Relaxed crystal structures

HBO2 (Pna21), relaxed in r2SCAN:
{"group": "Pna2_1", "cell": {"a": 4.387, "b": 5.713, "c": 4.387}, "sites": [["B", "4a", 0.0636, 0.1409, 0.99], ["O", "4a", 0.0433, 0.0896, 0.3461], ["O", "4a", 0.371, 0.1702, 0.9148], ["H", "4a", 0.2387, 0.1375, 0.4341]]}

HBO2 (P21), relaxed in r2SCAN:
{"group": "P2_1", "cell": {"a": 4.055, "b": 6.575, "c": 4.162, "beta": 89.66}, "sites": [["B", "2a", 0.6923, 0.624, 0.746], ["B", "2a", 0.2309, 0.8795, 0.7376], ["O", "2a", 0.8999, 0.5202, -0.0032], ["O", "2a", 0.4126, 0.9867, 0.4979], ["O", "2a", 0.4204, 0.7267, 0.8947], ["O", "2a", 0.9248, 0.7826, 0.5942], ["H", "2a", 0.122, 0.587, 0.0178], ["H", "2a", 0.7607, 0.8825, 0.5016]]}

HBO2 (P1), relaxed in r2SCAN:
{"group": "P1", "cell": {"a": 4.139, "b": 4.066, "c": 4.245, "alpha": 115.92, "beta": 116.66, "gamma": 89.99}, "sites": [["B", "1a", 0.374, 0.636, 0.025], ["B", "1a", 0.6027, 0.3494, 0.473], ["O", "1a", 0.6193, 0.992, 0.2091], ["O", "1a", 0.5257, 0.342, 0.7799], ["O", "1a", 0.9946, 0.6234, 0.7096], ["O", "1a", 0.3397, 0.5243, 0.2819], ["H", "1a", 0.5871, 0.1429, 0.8541], ["H", "1a", 0.0447, 0.6542, 0.5171]]}

HBO2 (C2), relaxed in r2SCAN:
{"group": "C2", "cell": {"a": 7.568, "b": 4.173, "c": 4.033, "beta": 119.32}, "sites": [["B", "4c", 0.1126, 0.374, 0.8575], ["O", "2a", 0, 0.2142, 0], ["O", "2b", 0, 0.5337, 0.5], ["O", "4c", 0.2413, 0.6372, 0.1546], ["H", "4c", 0.1801, 0.7013, 0.3087]]}

HBO2 (P1), relaxed in r2SCAN:
{"group": "P1", "cell": {"a": 4.116, "b": 8.179, "c": 4.242, "alpha": 116.17, "beta": 116.43, "gamma": 90.34}, "sites": [["B", "1a", 0.374, 0.318, 0.025], ["B", "1a", 0.6001, 0.1751, 0.4702], ["B", "1a", 0.3574, 0.8215, -0.0066], ["B", "1a", 0.6497, 0.6761, 0.4949], ["O", "1a", 0.6264, 0.4942, 0.2074], ["O", "1a", 0.5191, 0.1689, 0.7733], ["O", "1a", 0.9955, 0.3124, 0.7101], ["O", "1a", 0.3393, 0.2647, 0.2851], ["O", "1a", 0.615, 0.9983, 0.201], ["O", "1a", 0.5369, 0.6734, 0.7848], ["O", "1a", 0.9979, 0.8074, 0.6956], ["O", "1a", 0.3444, 0.7586, 0.2729], ["H", "1a", 0.5939, 0.0754, 0.8618], ["H", "1a", 0.0497, 0.3227, 0.5141], ["H", "1a", 0.5642, 0.5677, 0.8394], ["H", "1a", 0.1524, 0.7844, 0.3564]]}

HBO2 (P1), relaxed in r2SCANh:
{"group": "P1", "cell": {"a": 4.111, "b": 8.171, "c": 4.236, "alpha": 116.27, "beta": 116.52, "gamma": 90.21}, "sites": [["B", "1a", 0.374, 0.318, 0.025], ["B", "1a", 0.6002, 0.1753, 0.4703], ["B", "1a", 0.3576, 0.8216, -0.0069], ["B", "1a", 0.6495, 0.6763, 0.4946], ["O", "1a", 0.6253, 0.494, 0.2075], ["O", "1a", 0.5197, 0.1694, 0.7738], ["O", "1a", 0.9952, 0.3118, 0.7098], ["O", "1a", 0.3401, 0.2651, 0.2855], ["O", "1a", 0.6143, 0.9983, 0.201], ["O", "1a", 0.5375, 0.674, 0.7851], ["O", "1a", 0.9976, 0.807, 0.6954], ["O", "1a", 0.3451, 0.7589, 0.2728], ["H", "1a", 0.5932, 0.0754, 0.8597], ["H", "1a", 0.048, 0.3227, 0.5144], ["H", "1a", 0.5609, 0.5673, 0.8347], ["H", "1a", 0.152, 0.7838, 0.3535]]}

HBO2 (P21/c), relaxed in r2SCAN:
{"group": "P2_1/c", "cell": {"a": 6.762, "b": 8.867, "c": 7.114, "beta": 93.02}, "sites": [["H", "4e", 0.067, 0.1316, 0.4562], ["H", "4e", 0.1305, 0.1357, 0.0156], ["H", "4e", 0.3192, 0.0472, 0.9299], ["B", "4e", 0.1684, 0.6628, 0.8995], ["B", "4e", 0.3304, 0.0425, 0.233], ["B", "4e", 0.475, 0.7122, 0.7596], ["O", "4e", 0.0138, 0.7152, 0.9973], ["O", "4e", 0.1821, 0.5136, 0.8559], ["O", "4e", 0.2242, 0.0492, 0.0325], ["O", "4e", 0.3124, 0.7373, 0.3511], ["O", "4e", 0.3813, 0.1925, 0.2897], ["O", "4e", 0.4932, 0.5621, 0.7146]]}
